Relaxed surfaces of LaSc3Te6 (P21/m)

Miller indices refer to the conventional cell with roughly a = 12.1 Å, b = 4.3 Å, c = 12.4 Å, beta = 109.3°. A slab's termination, or an adsorbate's site, needn't be the most stable one. Unless it was free, the lattice is the bulk crystal's, which may come from another functional.

A (30-1) slab (4 La, 12 Sc and 24 Te atoms), relaxed in RPBE with the first 16 atoms held:
40
Lattice="4.3247 0 0 0 34.7798 0 0 0 23.9438" pbc="T T F"
Sc 3.244 29.919 10.262
Te 1.081 31.848 10.359
Sc 1.081 0.117 10.543
Te 1.081 27.848 10.69
Te 1.081 10.044 10.783
Te 1.081 23.317 11.322
Te 3.244 6.357 11.485
Te 1.081 2.772 11.822
Te 3.244 20.14 12.122
Te 1.081 16.555 12.459
Te 3.244 34.375 12.621
Te 3.244 12.868 13.161
Te 3.244 29.844 13.254
Sc 3.244 22.795 13.4
Te 3.244 25.844 13.585
Sc 1.081 27.773 13.682
Te 3.244 8.573 7.77
Te 1.081 4.745 8.231
Te 3.244 22.584 8.202
Te 3.244 0.896 8.844
Te 3.244 17.956 8.757
Te 3.244 14.006 9.042
Sc 3.244 10.986 9.295
Sc 1.081 7.397 9.469
Sc 1.081 15.961 9.588
La 1.081 20.46 9.573
Sc 3.244 3.809 9.917
La 3.244 25.115 10.08
La 1.081 32.577 13.864
Sc 1.081 19.103 14.027
La 3.244 2.452 14.371
Sc 3.244 6.951 14.356
Sc 3.244 15.515 14.475
Sc 1.081 11.926 14.649
Te 1.081 8.906 14.901
Te 1.081 22.016 15.1
Te 1.081 4.956 15.187
Te 1.081 0.328 15.741
Te 3.244 18.168 15.713
Te 1.081 14.339 16.174

A (30-1) slab (4 La, 12 Sc and 24 Te atoms), relaxed in RPBE with the first 23 atoms held:
40
Lattice="4.3247 0 0 0 34.7798 0 0 0 23.9438" pbc="T T F"
Te 3.244 8.573 6.52
Te 1.081 4.745 6.981
Te 3.244 22.584 6.952
Te 3.244 17.956 7.507
Te 3.244 0.896 7.594
Te 3.244 14.006 7.792
Sc 3.244 10.986 8.045
Sc 1.081 7.397 8.219
Sc 1.081 15.961 8.338
La 1.081 20.46 8.323
Sc 3.244 3.809 8.667
La 3.244 25.115 8.83
Sc 3.244 29.919 9.012
Te 1.081 31.848 9.109
Sc 1.081 0.117 9.293
Te 1.081 27.848 9.44
Te 1.081 10.044 9.533
Te 1.081 23.317 10.072
Te 3.244 6.357 10.235
Te 1.081 2.772 10.572
Te 3.244 20.14 10.872
Te 1.081 16.555 11.209
Te 3.244 34.375 11.371
Te 3.244 12.797 11.308
Sc 3.244 22.652 12.264
Sc 1.081 27.792 12.266
Te 3.244 29.958 12.29
Te 3.244 25.912 12.536
Sc 1.081 11.612 12.657
La 1.081 32.615 12.692
Sc 1.081 19.018 12.823
Sc 3.244 15.304 13.015
La 3.244 2.414 13.135
Sc 3.244 6.849 13.083
Te 1.081 8.8 13.548
Te 1.081 4.897 13.961
Te 1.081 21.884 13.952
Te 3.244 17.926 14.411
Te 1.081 13.87 14.457
Te 1.081 0.356 14.552

A (30-1) slab with H added as an adsorbate (1 H, 8 La, 24 Sc and 48 Te atoms), relaxed in RPBE with the first 46 atoms held:
81
Lattice="8.6495 0 0 0 34.7798 0 0 0 23.9438" pbc="T T F"
Te 3.244 8.573 6.52
Te 7.568 8.573 6.52
Te 1.081 4.745 6.981
Te 5.406 4.745 6.981
Te 3.244 22.584 6.952
Te 7.568 22.584 6.952
Te 3.244 17.956 7.507
Te 7.568 17.956 7.507
Te 3.244 0.896 7.594
Te 7.568 0.896 7.594
Te 3.244 14.006 7.792
Te 7.568 14.006 7.792
Sc 3.244 10.986 8.045
Sc 7.568 10.986 8.045
Sc 1.081 7.397 8.219
Sc 5.406 7.397 8.219
Sc 1.081 15.961 8.338
Sc 5.406 15.961 8.338
La 1.081 20.46 8.323
La 5.406 20.46 8.323
Sc 3.244 3.809 8.667
Sc 7.568 3.809 8.667
La 3.244 25.115 8.83
La 7.568 25.115 8.83
Sc 3.244 29.919 9.012
Sc 7.568 29.919 9.012
Te 1.081 31.848 9.109
Te 5.406 31.848 9.109
Sc 1.081 0.117 9.293
Sc 5.406 0.117 9.293
Te 1.081 27.848 9.44
Te 5.406 27.848 9.44
Te 1.081 10.044 9.533
Te 5.406 10.044 9.533
Te 1.081 23.317 10.072
Te 5.406 23.317 10.072
Te 3.244 6.357 10.235
Te 7.568 6.357 10.235
Te 1.081 2.772 10.572
Te 5.406 2.772 10.572
Te 3.244 20.14 10.872
Te 7.568 20.14 10.872
Te 1.081 16.555 11.209
Te 5.406 16.555 11.209
Te 3.244 34.375 11.371
Te 7.568 34.375 11.371
Te 3.198 12.809 11.783
Te 7.616 12.808 11.788
Sc 1.083 11.07 12.22
Sc 3.242 22.689 12.249
Sc 7.569 22.689 12.249
Sc 1.081 27.792 12.262
Sc 5.406 27.79 12.262
Te 3.245 29.95 12.308
Te 7.567 29.95 12.308
Te 3.243 25.902 12.529
Te 7.569 25.902 12.529
La 1.081 32.578 12.654
La 5.406 32.589 12.666
Sc 1.081 19.092 12.784
Sc 5.407 19.105 12.779
La 3.236 2.37 13.142
La 7.577 2.37 13.142
Sc 3.288 6.802 13.099
Sc 7.525 6.802 13.099
Sc 3.285 15.52 13.135
Sc 7.524 15.518 13.136
Sc 5.405 11.819 13.211
Te 5.405 8.844 13.569
Te 1.081 8.683 13.74
Te 1.081 21.926 13.942
Te 5.406 21.932 13.943
Te 1.082 4.872 13.954
Te 5.407 4.89 13.987
Te 3.256 18.132 14.448
Te 7.558 18.13 14.449
Te 1.082 0.321 14.549
Te 5.407 0.337 14.553
Te 5.402 14.209 14.767
H 1.08 13.187 14.927
Te 1.081 14.862 15.086

A (30-1) slab with H added as an adsorbate (1 H, 8 La, 24 Sc and 48 Te atoms), relaxed in RPBE with the first 46 atoms held:
81
Lattice="8.6495 0 0 0 34.7798 0 0 0 23.9438" pbc="T T F"
Te 3.244 8.573 6.52
Te 7.568 8.573 6.52
Te 1.081 4.745 6.981
Te 5.406 4.745 6.981
Te 3.244 22.584 6.952
Te 7.568 22.584 6.952
Te 3.244 17.956 7.507
Te 7.568 17.956 7.507
Te 3.244 0.896 7.594
Te 7.568 0.896 7.594
Te 3.244 14.006 7.792
Te 7.568 14.006 7.792
Sc 3.244 10.986 8.045
Sc 7.568 10.986 8.045
Sc 1.081 7.397 8.219
Sc 5.406 7.397 8.219
Sc 1.081 15.961 8.338
Sc 5.406 15.961 8.338
La 1.081 20.46 8.323
La 5.406 20.46 8.323
Sc 3.244 3.809 8.667
Sc 7.568 3.809 8.667
La 3.244 25.115 8.83
La 7.568 25.115 8.83
Sc 3.244 29.919 9.012
Sc 7.568 29.919 9.012
Te 1.081 31.848 9.109
Te 5.406 31.848 9.109
Sc 1.081 0.117 9.293
Sc 5.406 0.117 9.293
Te 1.081 27.848 9.44
Te 5.406 27.848 9.44
Te 1.081 10.044 9.533
Te 5.406 10.044 9.533
Te 1.081 23.317 10.072
Te 5.406 23.317 10.072
Te 3.244 6.357 10.235
Te 7.568 6.357 10.235
Te 1.081 2.772 10.572
Te 5.406 2.772 10.572
Te 3.244 20.14 10.872
Te 7.568 20.14 10.872
Te 1.081 16.555 11.209
Te 5.406 16.555 11.209
Te 3.244 34.375 11.371
Te 7.568 34.375 11.371
Te 3.243 12.821 11.299
Te 7.568 12.821 11.298
Te 3.243 29.882 12.115
Sc 3.243 22.663 12.27
Sc 7.568 22.662 12.268
Sc 1.076 27.787 12.261
Sc 5.411 27.787 12.261
Te 7.568 29.945 12.287
Te 3.243 25.891 12.542
Te 7.568 25.882 12.513
Sc 1.081 11.614 12.63
Sc 5.406 11.614 12.63
Sc 1.081 19.028 12.818
Sc 5.406 19.028 12.818
La 1.214 32.689 12.932
La 5.273 32.687 12.93
Sc 3.244 15.324 13.015
Sc 7.568 15.324 13.015
La 3.244 2.454 13.143
La 7.568 2.461 13.113
Sc 3.243 6.887 13.083
Sc 7.568 6.886 13.085
Te 1.08 8.852 13.554
Te 5.406 8.852 13.554
Te 1.082 4.977 13.939
Te 5.404 4.977 13.939
H 3.244 32.481 13.91
Te 1.081 21.879 13.952
Te 5.406 21.879 13.952
Te 1.081 13.875 14.442
Te 5.406 13.875 14.442
Te 3.244 17.935 14.412
Te 7.568 17.935 14.411
Te 1.069 0.552 14.638
Te 5.417 0.55 14.637

A (30-1) slab with H added as an adsorbate (1 H, 8 La, 24 Sc and 48 Te atoms), relaxed in RPBE with the first 46 atoms held:
81
Lattice="8.6495 0 0 0 34.7798 0 0 0 23.9438" pbc="T T F"
Te 3.244 8.573 6.52
Te 7.568 8.573 6.52
Te 1.081 4.745 6.981
Te 5.406 4.745 6.981
Te 3.244 22.584 6.952
Te 7.568 22.584 6.952
Te 3.244 17.956 7.507
Te 7.568 17.956 7.507
Te 3.244 0.896 7.594
Te 7.568 0.896 7.594
Te 3.244 14.006 7.792
Te 7.568 14.006 7.792
Sc 3.244 10.986 8.045
Sc 7.568 10.986 8.045
Sc 1.081 7.397 8.219
Sc 5.406 7.397 8.219
Sc 1.081 15.961 8.338
Sc 5.406 15.961 8.338
La 1.081 20.46 8.323
La 5.406 20.46 8.323
Sc 3.244 3.809 8.667
Sc 7.568 3.809 8.667
La 3.244 25.115 8.83
La 7.568 25.115 8.83
Sc 3.244 29.919 9.012
Sc 7.568 29.919 9.012
Te 1.081 31.848 9.109
Te 5.406 31.848 9.109
Sc 1.081 0.117 9.293
Sc 5.406 0.117 9.293
Te 1.081 27.848 9.44
Te 5.406 27.848 9.44
Te 1.081 10.044 9.533
Te 5.406 10.044 9.533
Te 1.081 23.317 10.072
Te 5.406 23.317 10.072
Te 3.244 6.357 10.235
Te 7.568 6.357 10.235
Te 1.081 2.772 10.572
Te 5.406 2.772 10.572
Te 3.244 20.14 10.872
Te 7.568 20.14 10.872
Te 1.081 16.555 11.209
Te 5.406 16.555 11.209
Te 3.244 34.375 11.371
Te 7.568 34.375 11.371
Te 3.186 12.798 11.816
Te 7.626 12.799 11.815
Sc 1.081 11.04 12.228
Sc 3.242 22.689 12.249
Sc 7.57 22.689 12.249
Sc 1.082 27.791 12.263
Sc 5.407 27.789 12.263
Te 3.247 29.951 12.309
Te 7.568 29.951 12.308
Te 3.244 25.9 12.524
Te 7.57 25.9 12.524
La 1.082 32.579 12.658
La 5.407 32.591 12.67
Sc 1.081 19.091 12.79
Sc 5.406 19.111 12.787
La 3.23 2.368 13.142
La 7.573 2.368 13.142
Sc 3.286 6.798 13.099
Sc 7.516 6.799 13.099
Sc 3.288 15.534 13.134
Sc 7.523 15.534 13.134
Sc 5.407 11.837 13.244
Te 5.401 8.846 13.558
Te 1.076 8.661 13.755
Te 1.081 21.925 13.944
Te 5.406 21.935 13.945
Te 1.076 4.864 13.956
Te 5.401 4.888 13.993
Te 3.256 18.128 14.453
Te 7.556 18.128 14.453
Te 1.075 0.321 14.551
Te 5.4 0.338 14.555
Te 5.406 14.238 14.78
Te 1.08 14.45 14.869
H 1.081 15.63 16.066

A (30-1) slab (8 La, 24 Sc and 48 Te atoms), relaxed in RPBE with the first 46 atoms held:
80
Lattice="8.6495 0 0 0 34.7798 0 0 0 23.9438" pbc="T T F"
Te 3.244 8.573 6.52
Te 7.568 8.573 6.52
Te 1.081 4.745 6.981
Te 5.406 4.745 6.981
Te 3.244 22.584 6.952
Te 7.568 22.584 6.952
Te 3.244 17.956 7.507
Te 7.568 17.956 7.507
Te 3.244 0.896 7.594
Te 7.568 0.896 7.594
Te 3.244 14.006 7.792
Te 7.568 14.006 7.792
Sc 3.244 10.986 8.045
Sc 7.568 10.986 8.045
Sc 1.081 7.397 8.219
Sc 5.406 7.397 8.219
Sc 1.081 15.961 8.338
Sc 5.406 15.961 8.338
La 1.081 20.46 8.323
La 5.406 20.46 8.323
Sc 3.244 3.809 8.667
Sc 7.568 3.809 8.667
La 3.244 25.115 8.83
La 7.568 25.115 8.83
Sc 3.244 29.919 9.012
Sc 7.568 29.919 9.012
Te 1.081 31.848 9.109
Te 5.406 31.848 9.109
Sc 1.081 0.117 9.293
Sc 5.406 0.117 9.293
Te 1.081 27.848 9.44
Te 5.406 27.848 9.44
Te 1.081 10.044 9.533
Te 5.406 10.044 9.533
Te 1.081 23.317 10.072
Te 5.406 23.317 10.072
Te 3.244 6.357 10.235
Te 7.568 6.357 10.235
Te 1.081 2.772 10.572
Te 5.406 2.772 10.572
Te 3.244 20.14 10.872
Te 7.568 20.14 10.872
Te 1.081 16.555 11.209
Te 5.406 16.555 11.209
Te 3.244 34.375 11.371
Te 7.568 34.375 11.371
Te 3.253 12.8 11.321
Te 7.56 12.8 11.321
Sc 3.243 22.65 12.264
Sc 7.568 22.651 12.264
Sc 1.081 27.791 12.266
Sc 5.406 27.791 12.266
Te 3.244 29.958 12.289
Te 7.569 29.957 12.29
Te 3.243 25.914 12.539
Te 7.568 25.913 12.536
Sc 1.082 11.619 12.658
Sc 5.407 11.638 12.703
La 1.082 32.614 12.689
La 5.406 32.613 12.688
Sc 1.081 19.02 12.822
Sc 5.406 19.018 12.822
Sc 3.243 15.31 13.022
Sc 7.569 15.31 13.022
La 3.245 2.421 13.135
La 7.569 2.421 13.134
Sc 3.244 6.858 13.084
Sc 7.572 6.858 13.084
Te 1.084 8.812 13.555
Te 5.409 8.81 13.553
Te 1.083 4.906 13.961
Te 5.408 4.906 13.961
Te 1.081 21.886 13.952
Te 5.406 21.885 13.952
Te 3.243 17.933 14.413
Te 7.569 17.933 14.413
Te 1.081 0.36 14.544
Te 5.406 0.36 14.544
Te 1.081 13.874 14.464
Te 5.406 13.896 14.486

A (20-1) slab (4 La, 12 Sc and 24 Te atoms), relaxed in RPBE with the first 16 atoms held:
40
Lattice="4.3247 0 0 0 23.3125 0 0 0 27.0551" pbc="T T F"
Te 3.244 2.187 11.35
Sc 1.081 4.065 11.801
Te 3.244 6.179 11.763
Te 1.081 14.019 11.778
Te 3.244 10.749 11.977
Te 3.244 17.605 12.108
Te 1.081 21.357 12.099
La 1.081 8.476 12.817
La 3.244 13.265 14.238
Te 1.081 4.135 14.947
Te 3.244 0.383 14.956
Te 1.081 10.991 15.078
Te 3.244 7.721 15.277
Te 1.081 15.561 15.292
Sc 3.244 17.676 15.254
Te 1.081 19.553 15.705
Te 1.081 0.116 8.317
La 3.244 2.345 8.277
Te 1.081 4.836 8.323
Te 3.244 12.78 8.446
Te 1.081 16.527 8.612
Te 3.244 19.939 8.694
Sc 3.244 6.846 9.027
Te 1.081 8.722 9.09
Sc 1.081 11.732 10.004
Sc 3.244 15.342 10.076
Sc 1.081 18.879 10.387
Sc 3.244 22.148 10.371
Sc 3.244 2.861 16.668
Sc 1.081 22.904 16.684
Sc 1.081 6.398 16.979
Sc 3.244 10.008 17.051
Te 3.244 13.018 17.965
Sc 1.081 14.894 18.028
Te 1.081 1.801 18.361
Te 3.244 5.213 18.443
Te 1.081 8.96 18.609
Te 3.244 16.904 18.732
Te 3.244 21.624 18.738
La 1.081 19.395 18.778

A (20-1) slab with H added as an adsorbate (1 H, 8 La, 24 Sc and 48 Te atoms), relaxed in RPBE with the first 56 atoms held:
81
Lattice="8.6495 0 0 0 23.3125 0 0 0 27.0551" pbc="T T F"
La 3.244 2.345 7.027
La 7.568 2.345 7.027
Te 1.081 0.116 7.067
Te 5.406 0.116 7.067
Te 1.081 4.836 7.073
Te 5.406 4.836 7.073
Te 3.244 12.78 7.196
Te 7.568 12.78 7.196
Te 1.081 16.527 7.362
Te 5.406 16.527 7.362
Te 3.244 19.939 7.444
Te 7.568 19.939 7.444
Sc 3.244 6.846 7.777
Sc 7.568 6.846 7.777
Te 1.081 8.722 7.84
Te 5.406 8.722 7.84
Sc 1.081 11.732 8.754
Sc 5.406 11.732 8.754
Sc 3.244 15.342 8.826
Sc 7.568 15.342 8.826
Sc 1.081 18.879 9.137
Sc 5.406 18.879 9.137
Sc 3.244 22.148 9.121
Sc 7.568 22.148 9.121
Te 3.244 2.187 10.1
Te 7.568 2.187 10.1
Te 3.244 6.179 10.513
Te 7.568 6.179 10.513
Te 1.081 14.019 10.528
Te 5.406 14.019 10.528
Sc 1.081 4.065 10.551
Sc 5.406 4.065 10.551
Te 3.244 10.749 10.727
Te 7.568 10.749 10.727
Te 1.081 21.357 10.849
Te 5.406 21.357 10.849
Te 3.244 17.605 10.858
Te 7.568 17.605 10.858
La 1.081 8.476 11.567
La 5.406 8.476 11.567
La 3.244 13.265 12.988
La 7.568 13.265 12.988
Te 3.244 0.383 13.706
Te 7.568 0.383 13.706
Te 1.081 4.135 13.697
Te 5.406 4.135 13.697
Te 1.081 10.991 13.828
Te 5.406 10.991 13.828
Te 3.244 7.721 14.027
Te 7.568 7.721 14.027
Te 1.081 15.561 14.042
Te 5.406 15.561 14.042
Sc 3.244 17.676 14.004
Sc 7.568 17.676 14.004
Te 1.081 19.553 14.455
Te 5.406 19.553 14.455
Sc 3.244 2.831 15.388
Sc 7.568 2.834 15.389
Sc 1.088 22.852 15.439
Sc 5.398 22.853 15.44
Sc 1.08 6.404 15.717
Sc 5.407 6.404 15.717
Sc 3.244 10.026 15.809
Sc 7.568 10.04 15.815
Te 3.243 12.969 16.719
Te 7.568 13.001 16.717
Sc 1.116 14.89 16.756
Sc 5.371 14.89 16.756
Te 1.087 1.841 17.086
Te 5.4 1.842 17.086
Te 7.568 16.847 17.096
Te 3.244 5.212 17.183
Te 7.568 5.212 17.183
Te 1.081 8.939 17.35
Te 7.568 21.829 17.282
Te 5.406 8.938 17.35
Te 3.243 16.947 17.414
Te 3.243 21.571 17.509
La 0.895 19.425 17.668
La 5.593 19.425 17.668
H 7.567 19.256 18.846

A (20-1) slab with H added as an adsorbate (1 H, 8 La, 24 Sc and 48 Te atoms, net moment 0.6 μB), relaxed in RPBE with the first 56 atoms held:
81
Lattice="8.6495 0 0 0 23.3125 0 0 0 27.0551" pbc="T T F"
La 3.244 2.345 7.027
La 7.568 2.345 7.027
Te 1.081 0.116 7.067
Te 5.406 0.116 7.067
Te 1.081 4.836 7.073
Te 5.406 4.836 7.073
Te 3.244 12.78 7.196
Te 7.568 12.78 7.196
Te 1.081 16.527 7.362
Te 5.406 16.527 7.362
Te 3.244 19.939 7.444
Te 7.568 19.939 7.444
Sc 3.244 6.846 7.777
Sc 7.568 6.846 7.777
Te 1.081 8.722 7.84
Te 5.406 8.722 7.84
Sc 1.081 11.732 8.754
Sc 5.406 11.732 8.754
Sc 3.244 15.342 8.826
Sc 7.568 15.342 8.826
Sc 1.081 18.879 9.137
Sc 5.406 18.879 9.137
Sc 3.244 22.148 9.121
Sc 7.568 22.148 9.121
Te 3.244 2.187 10.1
Te 7.568 2.187 10.1
Te 3.244 6.179 10.513
Te 7.568 6.179 10.513
Te 1.081 14.019 10.528
Te 5.406 14.019 10.528
Sc 1.081 4.065 10.551
Sc 5.406 4.065 10.551
Te 3.244 10.749 10.727
Te 7.568 10.749 10.727
Te 1.081 21.357 10.849
Te 5.406 21.357 10.849
Te 3.244 17.605 10.858
Te 7.568 17.605 10.858
La 1.081 8.476 11.567
La 5.406 8.476 11.567
La 3.244 13.265 12.988
La 7.568 13.265 12.988
Te 3.244 0.383 13.706
Te 7.568 0.383 13.706
Te 1.081 4.135 13.697
Te 5.406 4.135 13.697
Te 1.081 10.991 13.828
Te 5.406 10.991 13.828
Te 3.244 7.721 14.027
Te 7.568 7.721 14.027
Te 1.081 15.561 14.042
Te 5.406 15.561 14.042
Sc 3.244 17.676 14.004
Sc 7.568 17.676 14.004
Te 1.081 19.553 14.455
Te 5.406 19.553 14.455
Sc 3.246 2.709 15.328
Sc 7.567 2.825 15.384
Sc 1.065 22.842 15.45
Sc 5.422 22.841 15.451
Sc 0.924 6.483 15.681
Sc 5.564 6.479 15.681
Sc 3.241 10.041 15.793
Sc 7.571 10.081 15.817
Te 3.244 13.004 16.696
Te 7.569 13.01 16.709
Sc 1.087 14.913 16.775
Sc 5.401 14.913 16.775
Te 3.244 5.227 16.995
Te 1.091 1.797 17.085
Te 5.398 1.795 17.088
Te 7.569 5.203 17.23
Te 5.414 8.945 17.35
Te 1.074 8.946 17.353
Te 3.244 16.895 17.487
Te 7.569 16.894 17.478
La 1.083 19.35 17.516
La 5.407 19.35 17.516
Te 3.245 21.607 17.47
Te 7.57 21.616 17.474
H 3.234 4.987 18.65

A (20-1) slab with H added as an adsorbate (1 H, 8 La, 24 Sc and 48 Te atoms, net moment 0.6 μB), relaxed in RPBE with the first 56 atoms held:
81
Lattice="8.6495 0 0 0 23.3125 0 0 0 27.0551" pbc="T T F"
La 3.244 2.345 7.027
La 7.568 2.345 7.027
Te 1.081 0.116 7.067
Te 5.406 0.116 7.067
Te 1.081 4.836 7.073
Te 5.406 4.836 7.073
Te 3.244 12.78 7.196
Te 7.568 12.78 7.196
Te 1.081 16.527 7.362
Te 5.406 16.527 7.362
Te 3.244 19.939 7.444
Te 7.568 19.939 7.444
Sc 3.244 6.846 7.777
Sc 7.568 6.846 7.777
Te 1.081 8.722 7.84
Te 5.406 8.722 7.84
Sc 1.081 11.732 8.754
Sc 5.406 11.732 8.754
Sc 3.244 15.342 8.826
Sc 7.568 15.342 8.826
Sc 1.081 18.879 9.137
Sc 5.406 18.879 9.137
Sc 3.244 22.148 9.121
Sc 7.568 22.148 9.121
Te 3.244 2.187 10.1
Te 7.568 2.187 10.1
Te 3.244 6.179 10.513
Te 7.568 6.179 10.513
Te 1.081 14.019 10.528
Te 5.406 14.019 10.528
Sc 1.081 4.065 10.551
Sc 5.406 4.065 10.551
Te 3.244 10.749 10.727
Te 7.568 10.749 10.727
Te 1.081 21.357 10.849
Te 5.406 21.357 10.849
Te 3.244 17.605 10.858
Te 7.568 17.605 10.858
La 1.081 8.476 11.567
La 5.406 8.476 11.567
La 3.244 13.265 12.988
La 7.568 13.265 12.988
Te 3.244 0.383 13.706
Te 7.568 0.383 13.706
Te 1.081 4.135 13.697
Te 5.406 4.135 13.697
Te 1.081 10.991 13.828
Te 5.406 10.991 13.828
Te 3.244 7.721 14.027
Te 7.568 7.721 14.027
Te 1.081 15.561 14.042
Te 5.406 15.561 14.042
Sc 3.244 17.676 14.004
Sc 7.568 17.676 14.004
Te 1.081 19.553 14.455
Te 5.406 19.553 14.455
Sc 3.247 2.743 15.287
Sc 7.573 2.836 15.392
Sc 1.063 22.834 15.448
Sc 5.429 22.841 15.454
Sc 0.997 6.442 15.678
Sc 5.494 6.416 15.673
Sc 3.242 10.037 15.789
Sc 7.563 10.057 15.804
Te 3.244 13.005 16.693
Te 7.568 13.006 16.703
Sc 1.085 14.909 16.775
Sc 5.402 14.91 16.775
Te 1.115 1.804 17.075
Te 5.377 1.814 17.068
Te 7.575 5.196 17.194
Te 1.075 8.943 17.344
Te 5.402 8.916 17.339
H 3.079 3.836 17.396
Te 3.233 5.544 17.448
Te 3.244 16.895 17.485
Te 7.568 16.896 17.475
La 1.083 19.347 17.516
La 5.406 19.348 17.515
Te 3.244 21.61 17.461
Te 7.57 21.625 17.47

A (20-1) slab with H added as an adsorbate (1 H, 8 La, 24 Sc and 48 Te atoms, net moment 0.2 μB), relaxed in RPBE with the first 56 atoms held:
81
Lattice="8.6495 0 0 0 23.3125 0 0 0 27.0551" pbc="T T F"
La 3.244 2.345 7.027
La 7.568 2.345 7.027
Te 1.081 0.116 7.067
Te 5.406 0.116 7.067
Te 1.081 4.836 7.073
Te 5.406 4.836 7.073
Te 3.244 12.78 7.196
Te 7.568 12.78 7.196
Te 1.081 16.527 7.362
Te 5.406 16.527 7.362
Te 3.244 19.939 7.444
Te 7.568 19.939 7.444
Sc 3.244 6.846 7.777
Sc 7.568 6.846 7.777
Te 1.081 8.722 7.84
Te 5.406 8.722 7.84
Sc 1.081 11.732 8.754
Sc 5.406 11.732 8.754
Sc 3.244 15.342 8.826
Sc 7.568 15.342 8.826
Sc 1.081 18.879 9.137
Sc 5.406 18.879 9.137
Sc 3.244 22.148 9.121
Sc 7.568 22.148 9.121
Te 3.244 2.187 10.1
Te 7.568 2.187 10.1
Te 3.244 6.179 10.513
Te 7.568 6.179 10.513
Te 1.081 14.019 10.528
Te 5.406 14.019 10.528
Sc 1.081 4.065 10.551
Sc 5.406 4.065 10.551
Te 3.244 10.749 10.727
Te 7.568 10.749 10.727
Te 1.081 21.357 10.849
Te 5.406 21.357 10.849
Te 3.244 17.605 10.858
Te 7.568 17.605 10.858
La 1.081 8.476 11.567
La 5.406 8.476 11.567
La 3.244 13.265 12.988
La 7.568 13.265 12.988
Te 3.244 0.383 13.706
Te 7.568 0.383 13.706
Te 1.081 4.135 13.697
Te 5.406 4.135 13.697
Te 1.081 10.991 13.828
Te 5.406 10.991 13.828
Te 3.244 7.721 14.027
Te 7.568 7.721 14.027
Te 1.081 15.561 14.042
Te 5.406 15.561 14.042
Sc 3.244 17.676 14.004
Sc 7.568 17.676 14.004
Te 1.081 19.553 14.455
Te 5.406 19.553 14.455
H 2.372 1.056 15.19
Sc 7.56 2.88 15.395
Sc 3.31 3.072 15.463
Sc 0.947 22.715 15.476
Sc 5.484 22.833 15.514
Sc 1.069 6.446 15.731
Sc 5.432 6.459 15.743
Sc 3.243 10.034 15.799
Sc 7.571 10.041 15.801
Te 3.243 13.009 16.687
Te 7.568 13.005 16.704
Sc 1.079 14.902 16.774
Sc 5.407 14.901 16.774
Te 1.125 1.75 17.041
Te 5.398 1.802 17.095
Te 7.58 5.194 17.188
Te 3.25 5.289 17.243
Te 1.08 8.96 17.359
Te 5.411 8.963 17.362
Te 3.238 21.593 17.443
Te 3.243 16.881 17.496
Te 7.566 16.89 17.482
La 1.091 19.31 17.519
La 5.392 19.315 17.509
Te 7.566 21.605 17.504

A (20-1) slab (8 La, 24 Sc and 48 Te atoms), relaxed in RPBE with the first 56 atoms held:
80
Lattice="8.6495 0 0 0 23.3125 0 0 0 27.0551" pbc="T T F"
La 3.244 2.345 7.027
La 7.568 2.345 7.027
Te 1.081 0.116 7.067
Te 5.406 0.116 7.067
Te 1.081 4.836 7.073
Te 5.406 4.836 7.073
Te 3.244 12.78 7.196
Te 7.568 12.78 7.196
Te 1.081 16.527 7.362
Te 5.406 16.527 7.362
Te 3.244 19.939 7.444
Te 7.568 19.939 7.444
Sc 3.244 6.846 7.777
Sc 7.568 6.846 7.777
Te 1.081 8.722 7.84
Te 5.406 8.722 7.84
Sc 1.081 11.732 8.754
Sc 5.406 11.732 8.754
Sc 3.244 15.342 8.826
Sc 7.568 15.342 8.826
Sc 1.081 18.879 9.137
Sc 5.406 18.879 9.137
Sc 3.244 22.148 9.121
Sc 7.568 22.148 9.121
Te 3.244 2.187 10.1
Te 7.568 2.187 10.1
Te 3.244 6.179 10.513
Te 7.568 6.179 10.513
Te 1.081 14.019 10.528
Te 5.406 14.019 10.528
Sc 1.081 4.065 10.551
Sc 5.406 4.065 10.551
Te 3.244 10.749 10.727
Te 7.568 10.749 10.727
Te 1.081 21.357 10.849
Te 5.406 21.357 10.849
Te 3.244 17.605 10.858
Te 7.568 17.605 10.858
La 1.081 8.476 11.567
La 5.406 8.476 11.567
La 3.244 13.265 12.988
La 7.568 13.265 12.988
Te 3.244 0.383 13.706
Te 7.568 0.383 13.706
Te 1.081 4.135 13.697
Te 5.406 4.135 13.697
Te 1.081 10.991 13.828
Te 5.406 10.991 13.828
Te 3.244 7.721 14.027
Te 7.568 7.721 14.027
Te 1.081 15.561 14.042
Te 5.406 15.561 14.042
Sc 3.244 17.676 14.004
Sc 7.568 17.676 14.004
Te 1.081 19.553 14.455
Te 5.406 19.553 14.455
Sc 3.244 2.856 15.415
Sc 7.568 2.859 15.411
Sc 1.08 22.904 15.429
Sc 5.405 22.905 15.43
Sc 1.081 6.394 15.727
Sc 5.406 6.394 15.727
Sc 3.244 10.005 15.798
Sc 7.568 10.005 15.799
Te 3.243 13.021 16.717
Te 7.568 13.022 16.712
Sc 1.08 14.893 16.771
Sc 5.406 14.892 16.771
Te 1.079 1.803 17.103
Te 5.408 1.803 17.103
Te 3.244 5.211 17.184
Te 7.568 5.21 17.185
Te 1.081 8.956 17.353
Te 5.406 8.956 17.353
Te 3.243 16.916 17.443
Te 7.568 16.906 17.47
La 1.081 19.394 17.527
La 5.407 19.395 17.527
Te 3.243 21.612 17.467
Te 7.568 21.616 17.465

A (10-1) slab (4 La, 12 Sc and 24 Te atoms), relaxed in r2SCAN+rVV10 with the first 20 atoms held:
40
Lattice="4.2497 0 0 0 14.1304 0 0 0 34.7266" pbc="T T F"
Te 1.062 6.852 12.821
Sc 1.062 1.942 13.077
Te 3.187 11.418 13.732
Te 3.187 3.704 14.077
Sc 1.062 9.472 14.161
Te 1.062 0.569 15.678
Te 3.187 7.919 15.789
La 1.062 5.462 15.865
Sc 3.187 12.798 16.326
Te 1.062 10.838 16.929
Te 3.187 3.742 17.798
Sc 1.062 1.782 18.401
Te 1.062 6.661 18.937
La 3.187 9.118 18.862
Te 3.187 14.011 19.049
Sc 3.187 5.108 20.566
Te 1.062 10.875 20.65
Te 1.062 3.161 20.995
Sc 3.187 12.638 21.65
Te 3.187 7.728 21.906
Te 3.187 10.165 7.173
Te 1.062 13.711 8.226
Sc 1.062 8.707 8.557
Te 3.187 6.786 9.057
La 3.187 1.656 9.268
Sc 3.187 11.857 9.379
Te 1.062 3.638 10.531
Te 1.062 10.484 10.75
Sc 3.187 5.461 11.57
Te 3.187 0.285 11.961
Te 1.062 0.165 22.766
Sc 1.062 9.119 23.157
Te 3.187 4.096 23.977
Te 3.187 10.942 24.196
Sc 1.062 2.722 25.348
La 1.062 12.924 25.458
Te 1.062 7.794 25.67
Sc 3.187 5.873 26.17
Te 3.187 0.869 26.501
Te 1.062 4.415 27.554
